Relaxed structures from a DFT study of a layer of atomic F on the Si-terminated IrSi(011) surface; axes b < a < c, 10.2 F atoms/nm²

They can include metastable forms, forms that only their symmetry keeps from distorting, and reference structures, such as a clean host or a free molecule. Many lattices were held, and may come from another functional. Learned potentials proposed many of the starting structures, and made any amorphous part.

A slab (8 F, 32 Ir and 32 Si atoms), relaxed in rev-vdW-DF2 with the first 20 atoms held:
72
Lattice="9.0045 0 0 -2.1388 8.7468 0 0 0 24.1" pbc="T T F"
Si 1.628 0.965 5.5
Si 7.384 2.563 5.5
Si 5.061 5.339 5.5
Si 1.812 6.936 5.5
Ir 3.87 0.513 6.288
Ir 8.356 0.492 6.288
Ir 2.784 4.865 6.288
Ir 7.303 4.887 6.288
Ir 0.675 2.987 6.55
Ir 5.194 3.008 6.55
Ir -0.377 7.381 6.55
Ir 4.108 7.36 6.55
Si 6.166 0.937 7.338
Si 2.918 2.535 7.338
Si 0.594 5.311 7.338
Si 6.351 6.908 7.338
Si 2.835 0.018 8.418
Si 8.591 1.615 8.418
Si 6.268 4.391 8.418
Si 3.02 5.989 8.418
Ir -1.569 8.273 9.248
Ir -0.47 3.927 9.271
Ir 4.006 3.893 9.262
Ir 2.957 8.309 9.264
Ir 1.881 2.02 9.459
Ir 6.41 2.069 9.455
Ir 0.846 6.438 9.472
Ir 5.311 6.399 9.454
Si 4.133 1.602 10.222
Si 1.792 4.334 10.207
Si -1.433 5.977 10.207
Si 5.23 8.724 10.197
Si 0.675 0.758 11.323
Si 7.34 3.538 11.335
Si 4.101 5.139 11.329
Si 1.77 7.912 11.33
Ir 4.04 7.477 12.043
Ir 0.613 3.085 12.078
Ir 5.048 3.056 12.084
Ir -0.5 7.43 12.1
Ir 1.893 5.613 12.248
Ir 2.935 1.189 12.302
Ir 7.468 1.238 12.274
Ir 6.351 5.594 12.26
Si 5.217 0.728 13.089
Si 2.865 3.513 13.126
Si -0.385 5.11 13.085
Si 6.347 7.942 13.152
Si 8.341 2.509 14.198
Si 5.367 4.379 14.234
Si 2.92 6.948 14.173
Si -0.148 8.571 14.238
Ir 1.564 2.23 14.773
Ir 6.032 2.228 14.802
Ir 5.162 6.708 14.822
Ir 0.681 6.391 14.873
Ir 4.284 0.193 15.129
Ir 7.688 4.536 15.103
Ir 3.115 4.644 15.125
Ir 8.91 0.005 15.365
Si 0.881 4.312 16.082
Si 4.474 3.099 16.421
Si -0.868 7.145 16.523
Si 3.929 8.007 16.457
F 0.891 1.457 16.66
F 3.612 1.924 17.175
F 6.93 0.366 17.306
F 7.242 6.042 17.338
F 3.314 7.083 17.631
F 5.14 3.881 17.664
F 0.876 4.132 17.678
F -0.129 7.907 17.735

A slab (8 F, 32 Ir and 32 Si atoms), relaxed in rev-vdW-DF2 with the first 20 atoms held:
72
Lattice="9.0045 0 0 -2.1388 8.7468 0 0 0 24.1" pbc="T T F"
Si 1.628 0.965 5.5
Si 7.384 2.563 5.5
Si 5.061 5.339 5.5
Si 1.812 6.936 5.5
Ir 3.87 0.513 6.288
Ir 8.356 0.492 6.288
Ir 2.784 4.865 6.288
Ir 7.303 4.887 6.288
Ir 0.675 2.987 6.55
Ir 5.194 3.008 6.55
Ir -0.377 7.381 6.55
Ir 4.108 7.36 6.55
Si 6.166 0.937 7.338
Si 2.918 2.535 7.338
Si 0.594 5.311 7.338
Si 6.351 6.908 7.338
Si 2.835 0.018 8.418
Si 8.591 1.615 8.418
Si 6.268 4.391 8.418
Si 3.02 5.989 8.418
Ir -0.471 3.923 9.26
Ir 4.004 3.9 9.263
Ir -1.575 8.286 9.255
Ir 2.97 8.305 9.266
Ir 1.883 2.026 9.465
Ir 6.422 2.059 9.465
Ir 0.846 6.435 9.455
Ir 5.316 6.404 9.45
Si 4.149 1.605 10.197
Si 1.782 4.343 10.235
Si -1.429 5.966 10.188
Si 5.234 8.745 10.255
Si 0.69 0.759 11.335
Si 4.105 5.131 11.325
Si 1.786 7.903 11.322
Si 7.388 3.499 11.35
Ir 4.044 7.474 12.042
Ir 5.09 3.026 12.083
Ir 0.629 3.083 12.123
Ir -0.478 7.402 12.069
Ir 2.942 1.19 12.246
Ir 6.356 5.552 12.229
Ir 1.898 5.617 12.304
Ir 7.528 1.205 12.437
Si 6.358 7.807 13.045
Si 5.206 0.731 13.1
Si 2.914 3.516 13.084
Si -0.383 5.11 13.098
Si 5.362 4.401 14.241
Si 2.834 6.985 14.19
Si -0.232 8.661 14.225
Si -0.616 2.574 14.352
Ir 1.699 2.299 14.742
Ir 5.996 2.258 14.821
Ir 5.066 6.716 14.755
Ir 8.675 0.295 14.955
Ir 0.589 6.509 14.95
Ir 4.25 0.246 15.149
Ir 7.667 4.62 15.124
Ir 3.09 4.674 15.103
Si 0.87 4.21 16.036
Si 4.39 3.103 16.404
Si 3.944 8.026 16.434
F -1.519 8.353 16.924
Si -0.436 7.06 16.975
F 3.477 1.93 17.139
F 6.912 0.421 17.264
F 0.851 4.054 17.644
F -1.453 5.952 17.59
F 3.353 7.117 17.632
F 5.034 3.853 17.68
F 0.49 7.515 18.196

A slab (8 F, 32 Ir and 32 Si atoms), relaxed in rev-vdW-DF2 with the first 20 atoms held:
72
Lattice="9.0045 0 0 -2.1388 8.7468 0 0 0 24.1" pbc="T T F"
Si 1.628 0.965 5.5
Si 7.384 2.563 5.5
Si 5.061 5.339 5.5
Si 1.812 6.936 5.5
Ir 3.87 0.513 6.288
Ir 8.356 0.492 6.288
Ir 2.784 4.865 6.288
Ir 7.303 4.887 6.288
Ir 0.675 2.987 6.55
Ir 5.194 3.008 6.55
Ir -0.377 7.381 6.55
Ir 4.108 7.36 6.55
Si 6.166 0.937 7.338
Si 2.918 2.535 7.338
Si 0.594 5.311 7.338
Si 6.351 6.908 7.338
Si 2.835 0.018 8.418
Si 8.591 1.615 8.418
Si 6.268 4.391 8.418
Si 3.02 5.989 8.418
Ir 4.004 3.898 9.247
Ir -0.477 3.926 9.256
Ir -1.576 8.282 9.253
Ir 2.949 8.304 9.289
Ir 1.886 2.014 9.406
Ir 5.323 6.394 9.447
Ir 6.393 2.065 9.463
Ir 0.838 6.439 9.474
Si 1.808 4.335 10.158
Si 5.226 8.721 10.206
Si 4.101 1.592 10.27
Si -1.435 5.982 10.252
Si 7.367 3.481 11.348
Si 4.161 5.079 11.338
Si 0.755 0.686 11.357
Si 1.788 7.889 11.362
Ir 0.679 3.065 11.912
Ir 4.089 7.417 12.044
Ir 5.092 2.982 12.114
Ir 7.548 1.199 12.216
Ir 1.923 5.583 12.231
Ir -0.463 7.378 12.205
Ir 6.43 5.503 12.34
Ir 2.951 1.146 12.442
Si 5.311 0.668 13.112
Si 2.863 3.457 13.086
Si -0.295 4.976 13.058
Si 6.341 7.876 13.102
Si 2.858 6.855 14.146
Si 5.41 4.303 14.268
Si 1.968 0.047 14.406
Ir 1.018 2.413 14.577
Ir 0.556 6.421 14.84
Ir 5.091 6.602 14.794
Ir 6.053 2.16 14.885
Ir 4.314 0.082 15.129
Ir 7.772 4.348 15.055
Ir 3.077 4.527 15.08
Ir 6.638 8.732 15.262
Si 8.071 2.179 16.061
Si 0.925 4.395 16.119
Si 4.362 2.928 16.367
Si -1.043 7.134 16.492
Si 3.822 7.707 16.532
F 3.447 1.711 16.991
F 7.154 6.038 17.382
F 3.077 6.632 17.496
F 4.558 8.646 17.628
F 8.206 2.201 17.665
F 4.947 3.64 17.687
F 0.989 4.304 17.72
F -0.323 8.007 17.65

A slab (8 F, 32 Ir and 32 Si atoms), relaxed in rev-vdW-DF2 with the first 20 atoms held:
72
Lattice="9.0045 0 0 -2.1388 8.7468 0 0 0 24.1" pbc="T T F"
Si 1.628 0.965 5.5
Si 7.384 2.563 5.5
Si 5.061 5.339 5.5
Si 1.812 6.936 5.5
Ir 3.87 0.513 6.288
Ir 8.356 0.492 6.288
Ir 2.784 4.865 6.288
Ir 7.303 4.887 6.288
Ir 0.675 2.987 6.55
Ir 5.194 3.008 6.55
Ir -0.377 7.381 6.55
Ir 4.108 7.36 6.55
Si 6.166 0.937 7.338
Si 2.918 2.535 7.338
Si 0.594 5.311 7.338
Si 6.351 6.908 7.338
Si 2.835 0.018 8.418
Si 8.591 1.615 8.418
Si 6.268 4.391 8.418
Si 3.02 5.989 8.418
Ir -0.47 3.924 9.275
Ir 4.005 3.894 9.267
Ir -1.567 8.282 9.255
Ir 2.963 8.309 9.263
Ir 5.317 6.403 9.444
Ir 1.895 2.016 9.475
Ir 6.414 2.07 9.451
Ir 0.838 6.438 9.461
Si 4.138 1.599 10.231
Si 1.783 4.333 10.211
Si -1.441 5.972 10.213
Si 5.241 8.739 10.201
Si 0.697 0.756 11.343
Si 4.102 5.144 11.318
Si 1.767 7.894 11.313
Si 7.364 3.531 11.354
Ir 4.049 7.483 11.999
Ir 0.644 3.086 12.098
Ir 5.057 3.055 12.056
Ir -0.5 7.414 12.092
Ir 1.89 5.625 12.249
Ir 7.501 1.254 12.299
Ir 6.344 5.58 12.277
Ir 2.977 1.156 12.363
Si 5.28 0.729 13.041
Si 2.884 3.526 13.089
Si -0.382 5.092 13.09
Si 6.319 7.888 13.103
Si 5.307 4.403 14.236
Si 2.856 6.988 14.165
Si -0.272 8.655 14.216
Si 8.328 2.438 14.403
Ir 1.605 2.33 14.768
Ir 5.954 2.258 14.764
Ir 5.047 6.693 14.83
Ir 4.09 0.26 14.948
Ir 0.6 6.435 14.864
Ir 7.634 4.556 15.089
Ir 3.038 4.674 15.102
Ir 8.779 0.094 15.175
Si 0.81 4.266 16.075
Si 4.355 3.08 16.372
Si -0.956 7.327 16.459
Si 4.443 7.489 16.947
F 3.022 8.404 16.9
F 3.365 1.931 17.031
F 7.206 6.246 17.357
F -0.24 8.204 17.613
F 5.026 3.729 17.684
F 0.798 4.145 17.683
F 5.386 8.59 17.689
F 4.066 6.436 18.091

A slab (8 F, 32 Ir and 32 Si atoms), relaxed in rev-vdW-DF2 with the first 20 atoms held:
72
Lattice="9.0045 0 0 -2.1388 8.7468 0 0 0 24.1" pbc="T T F"
Si 1.628 0.965 5.5
Si 7.384 2.563 5.5
Si 5.061 5.339 5.5
Si 1.812 6.936 5.5
Ir 3.87 0.513 6.288
Ir 8.356 0.492 6.288
Ir 2.784 4.865 6.288
Ir 7.303 4.887 6.288
Ir 0.675 2.987 6.55
Ir 5.194 3.008 6.55
Ir -0.377 7.381 6.55
Ir 4.108 7.36 6.55
Si 6.166 0.937 7.338
Si 2.918 2.535 7.338
Si 0.594 5.311 7.338
Si 6.351 6.908 7.338
Si 2.835 0.018 8.418
Si 8.591 1.615 8.418
Si 6.268 4.391 8.418
Si 3.02 5.989 8.418
Ir -0.472 3.927 9.272
Ir 4.009 3.896 9.262
Ir -1.572 8.28 9.252
Ir 2.964 8.302 9.265
Ir 1.883 2.019 9.445
Ir 6.407 2.067 9.452
Ir 0.839 6.44 9.465
Ir 5.33 6.396 9.478
Si 4.131 1.598 10.21
Si 1.795 4.338 10.189
Si -1.434 5.98 10.248
Si 5.23 8.729 10.201
Si 0.673 0.746 11.334
Si 7.34 3.522 11.333
Si 4.124 5.145 11.322
Si 1.779 7.916 11.322
Ir 0.619 3.098 12.038
Ir 5.046 3.059 12.062
Ir -0.482 7.431 12.127
Ir 4.064 7.475 12.058
Ir 1.904 5.638 12.231
Ir 2.927 1.193 12.293
Ir 7.459 1.251 12.287
Ir 6.399 5.548 12.375
Si -0.299 5.112 13.049
Si 5.197 0.718 13.082
Si 2.846 3.503 13.064
Si 6.346 7.915 13.111
Si 5.187 4.38 14.198
Si 2.793 6.963 14.176
Si 8.267 2.497 14.28
Si -0.231 8.71 14.276
Ir 5.927 2.23 14.779
Ir 1.505 2.406 14.782
Ir 5.032 6.741 14.772
Ir 7.416 4.643 14.894
Ir 0.542 6.381 14.921
Ir 3.019 4.678 15.048
Ir 4.216 0.2 15.124
Ir 8.76 0.148 15.175
Si 0.868 4.342 16.293
Si 4.325 3.101 16.362
Si -1.052 7.336 16.465
Si 3.889 8.022 16.451
F -0.705 3.983 16.861
F 3.395 1.932 17.064
F 6.928 0.404 17.24
F 7.02 6.337 17.35
F 4.999 3.827 17.632
F -0.301 8.189 17.618
F 3.282 7.166 17.676
F 1.527 4.424 17.77

A slab (8 F, 32 Ir and 32 Si atoms), relaxed in rev-vdW-DF2 with the first 20 atoms held:
72
Lattice="9.0045 0 0 -2.1388 8.7468 0 0 0 24.1" pbc="T T F"
Si 1.628 0.965 5.5
Si 7.384 2.563 5.5
Si 5.061 5.339 5.5
Si 1.812 6.936 5.5
Ir 3.87 0.513 6.288
Ir 8.356 0.492 6.288
Ir 2.784 4.865 6.288
Ir 7.303 4.887 6.288
Ir 0.675 2.987 6.55
Ir 5.194 3.008 6.55
Ir -0.377 7.381 6.55
Ir 4.108 7.36 6.55
Si 6.166 0.937 7.338
Si 2.918 2.535 7.338
Si 0.594 5.311 7.338
Si 6.351 6.908 7.338
Si 2.835 0.018 8.418
Si 8.591 1.615 8.418
Si 6.268 4.391 8.418
Si 3.02 5.989 8.418
Ir -0.473 3.929 9.264
Ir 4.006 3.894 9.266
Ir -1.57 8.272 9.251
Ir 2.963 8.307 9.263
Ir 1.876 2.025 9.449
Ir 5.31 6.402 9.447
Ir 6.411 2.068 9.461
Ir 0.844 6.438 9.461
Si 4.13 1.601 10.221
Si 1.787 4.337 10.211
Si -1.437 5.971 10.206
Si 5.231 8.729 10.206
Si 0.685 0.754 11.326
Si 7.353 3.524 11.342
Si 4.11 5.141 11.33
Si 1.773 7.92 11.324
Ir 4.041 7.48 12.04
Ir 0.611 3.086 12.078
Ir 5.057 3.052 12.098
Ir -0.488 7.411 12.083
Ir 2.939 1.192 12.297
Ir 7.479 1.24 12.298
Ir 1.891 5.621 12.259
Ir 6.367 5.562 12.272
Si 5.22 0.737 13.103
Si 2.88 3.531 13.095
Si -0.376 5.091 13.109
Si 6.342 7.88 13.076
Si 2.864 6.962 14.18
Si -0.17 8.654 14.226
Si -0.575 2.473 14.282
Si 5.369 4.39 14.259
Ir 1.715 2.235 14.754
Ir 6.048 2.255 14.819
Ir 5.084 6.694 14.787
Ir 0.61 6.473 14.861
Ir 8.799 0.125 15.116
Ir 3.042 4.653 15.124
Ir 4.303 0.227 15.159
Ir 7.763 4.516 15.161
Si 4.428 3.121 16.406
Si 0.887 4.459 16.387
Si -0.999 7.366 16.438
Si 3.972 8.025 16.456
F 0.994 2.818 16.873
F 3.613 1.919 17.183
F 6.998 0.405 17.257
F 7.139 6.256 17.273
F 5.103 3.908 17.645
F -0.316 8.232 17.617
F 3.351 7.167 17.675
F 0.896 5.062 17.883

A slab (8 F, 32 Ir and 32 Si atoms), relaxed in rev-vdW-DF2 with the first 20 atoms held:
72
Lattice="9.0045 0 0 -2.1388 8.7468 0 0 0 24.1" pbc="T T F"
Si 1.628 0.965 5.5
Si 7.384 2.563 5.5
Si 5.061 5.339 5.5
Si 1.812 6.936 5.5
Ir 3.87 0.513 6.288
Ir 8.356 0.492 6.288
Ir 2.784 4.865 6.288
Ir 7.303 4.887 6.288
Ir 0.675 2.987 6.55
Ir 5.194 3.008 6.55
Ir -0.377 7.381 6.55
Ir 4.108 7.36 6.55
Si 6.166 0.937 7.338
Si 2.918 2.535 7.338
Si 0.594 5.311 7.338
Si 6.351 6.908 7.338
Si 2.835 0.018 8.418
Si 8.591 1.615 8.418
Si 6.268 4.391 8.418
Si 3.02 5.989 8.418
Ir -0.459 3.926 9.249
Ir 2.956 8.324 9.249
Ir 4 3.898 9.27
Ir -1.58 8.29 9.28
Ir 6.422 2.077 9.421
Ir 5.299 6.41 9.446
Ir 1.882 2.017 9.485
Ir 0.868 6.437 9.455
Si -1.394 5.976 10.123
Si 4.158 1.604 10.209
Si 7.36 0.024 10.258
Si 1.78 4.333 10.265
Si 4.112 5.133 11.345
Si 1.797 7.886 11.337
Si 0.677 0.773 11.377
Si 7.413 3.498 11.361
Ir 5.093 2.999 11.999
Ir 6.355 5.586 12.014
Ir 4.072 7.498 12.049
Ir -0.483 7.392 12.076
Ir 2.951 1.163 12.249
Ir 0.646 3.092 12.178
Ir 1.972 5.588 12.332
Ir 7.503 1.259 12.464
Si 5.238 0.768 13.126
Si 2.989 3.49 13.133
Si -0.363 5.097 13.128
Si 6.294 7.826 13.08
F 6.041 5.474 14.109
Si -0.225 8.542 14.182
Si 3.052 6.868 14.264
Si 8.35 2.352 14.516
Ir 1.786 2.166 14.768
Ir 5.789 2.614 14.786
Ir 0.719 6.391 14.905
Ir 4.135 0.21 15.066
Ir 3.226 4.534 15.225
Ir 6.651 8.743 15.162
Ir 7.818 4.465 15.288
Ir 4.967 6.813 15.546
Si 0.996 4.125 16.079
Si 3.757 2.309 16.154
Si 5.423 4.56 16.312
Si -0.855 7.348 16.494
Si 3.563 8.156 16.789
F 6.395 0.67 17.547
F 7.45 6.31 17.544
F -0.148 8.377 17.53
F 1.046 4.016 17.688
F 3.744 2.226 17.756
F 5.521 4.322 17.9
F 2.708 7.431 17.948

A slab (8 F, 32 Ir and 32 Si atoms), relaxed in rev-vdW-DF2 with the first 20 atoms held:
72
Lattice="9.0045 0 0 -2.1388 8.7468 0 0 0 24.1" pbc="T T F"
Si 1.628 0.965 5.5
Si 7.384 2.563 5.5
Si 5.061 5.339 5.5
Si 1.812 6.936 5.5
Ir 3.87 0.513 6.288
Ir 8.356 0.492 6.288
Ir 2.784 4.865 6.288
Ir 7.303 4.887 6.288
Ir 0.675 2.987 6.55
Ir 5.194 3.008 6.55
Ir -0.377 7.381 6.55
Ir 4.108 7.36 6.55
Si 6.166 0.937 7.338
Si 2.918 2.535 7.338
Si 0.594 5.311 7.338
Si 6.351 6.908 7.338
Si 2.835 0.018 8.418
Si 8.591 1.615 8.418
Si 6.268 4.391 8.418
Si 3.02 5.989 8.418
Ir 4.004 3.893 9.246
Ir -0.474 3.924 9.274
Ir -1.588 8.292 9.261
Ir 2.966 8.301 9.286
Ir 1.897 2.009 9.413
Ir 6.399 2.074 9.457
Ir 0.837 6.442 9.484
Ir 5.32 6.399 9.461
Si 1.797 4.325 10.142
Si -1.423 5.968 10.244
Si 7.357 0.007 10.251
Si 4.122 1.594 10.264
Si 0.703 0.735 11.327
Si 4.147 5.11 11.301
Si 1.773 7.867 11.342
Si 7.372 3.522 11.377
Ir 0.713 2.968 11.887
Ir 5.082 3.014 12.124
Ir -0.561 7.436 12.112
Ir 4.064 7.488 12.058
Ir 2.039 5.561 12.22
Ir 6.347 5.574 12.282
Ir 3.008 1.09 12.393
Ir 7.516 1.27 12.387
Si 2.91 3.433 13.084
Si 6.28 7.91 13.124
Si 5.268 0.684 13.163
F 0.222 4.735 13.266
Si -0.978 5.725 13.96
Si 2.747 6.858 14.214
Si 5.38 4.398 14.284
Si -0.22 8.558 14.344
Ir 1.511 2.263 14.669
Si 8.209 2.438 14.7
Ir 5.02 6.671 14.802
Ir 5.866 2.238 14.94
Ir 3.007 4.595 15.09
Ir 4.213 0.119 15.161
Ir 8.741 0.112 15.208
Ir 0.527 6.495 15.571
Ir 7.48 4.415 15.729
Si 0.872 4.084 16.201
Si 4.294 3.106 16.527
Si 3.848 7.9 16.517
Si -1.222 7.513 16.797
F 3.431 1.921 17.252
F 6.817 0.217 17.439
F 3.168 6.952 17.646
F 6.853 6.484 17.66
F 1.017 3.754 17.78
F 4.909 3.919 17.781
F -0.624 8.475 17.947

A slab (8 F, 32 Ir and 32 Si atoms), relaxed in rev-vdW-DF2 with the first 20 atoms held:
72
Lattice="9.0045 0 0 -2.1388 8.7468 0 0 0 24.1" pbc="T T F"
Si 1.628 0.965 5.5
Si 7.384 2.563 5.5
Si 5.061 5.339 5.5
Si 1.812 6.936 5.5
Ir 3.87 0.513 6.288
Ir 8.356 0.492 6.288
Ir 2.784 4.865 6.288
Ir 7.303 4.887 6.288
Ir 0.675 2.987 6.55
Ir 5.194 3.008 6.55
Ir -0.377 7.381 6.55
Ir 4.108 7.36 6.55
Si 6.166 0.937 7.338
Si 2.918 2.535 7.338
Si 0.594 5.311 7.338
Si 6.351 6.908 7.338
Si 2.835 0.018 8.418
Si 8.591 1.615 8.418
Si 6.268 4.391 8.418
Si 3.02 5.989 8.418
Ir -0.484 3.951 9.222
Ir -1.566 8.268 9.245
Ir 2.95 8.311 9.218
Ir 4.002 3.881 9.251
Ir 5.313 6.397 9.439
Ir 1.875 2.013 9.465
Ir 6.437 2.045 9.485
Ir 0.853 6.429 9.508
Si 4.122 1.562 10.231
Si 5.259 8.696 10.207
Si 1.788 4.314 10.25
Si -1.435 5.989 10.265
Si 7.451 3.527 11.311
Si 4.189 5.141 11.318
Si 1.825 7.839 11.334
Si 0.768 0.678 11.362
Ir 5.089 3.052 11.982
Ir 4.03 7.459 11.955
Ir 0.671 3.001 12.147
Ir 7.461 1.315 12.155
Ir -0.411 7.375 12.223
Ir 2.006 5.517 12.318
Ir 3.075 1.093 12.392
Ir 6.479 5.478 12.365
Si 5.339 0.726 13.219
Si 2.972 3.415 13.174
Si -0.203 5.035 13.219
F 5.959 8.734 13.762
Si 6.91 7.314 13.886
Si 5.599 3.923 14.196
Si 3.485 6.76 14.214
Si -0.249 2.486 14.401
Si 0.276 8.398 14.409
Ir 1.953 2.023 14.97
Ir 6.444 1.972 15.072
Ir 1.172 6.15 15.075
Ir 3.397 4.406 15.245
Ir -1.078 4.498 15.268
Ir 5.564 6.136 15.34
Ir 2.593 8.668 15.313
Ir -1.551 8.408 15.845
Si 1.126 3.969 16.193
Si 4.764 2.888 16.541
Si 4.394 7.752 16.648
Si -0.05 7.018 16.921
F 7.503 0.168 17.337
F 3.927 1.857 17.481
F 5.556 3.779 17.649
F 1.114 3.795 17.796
F -0.811 5.971 17.909
F 3.718 7.097 17.958
F 0.863 7.862 17.957
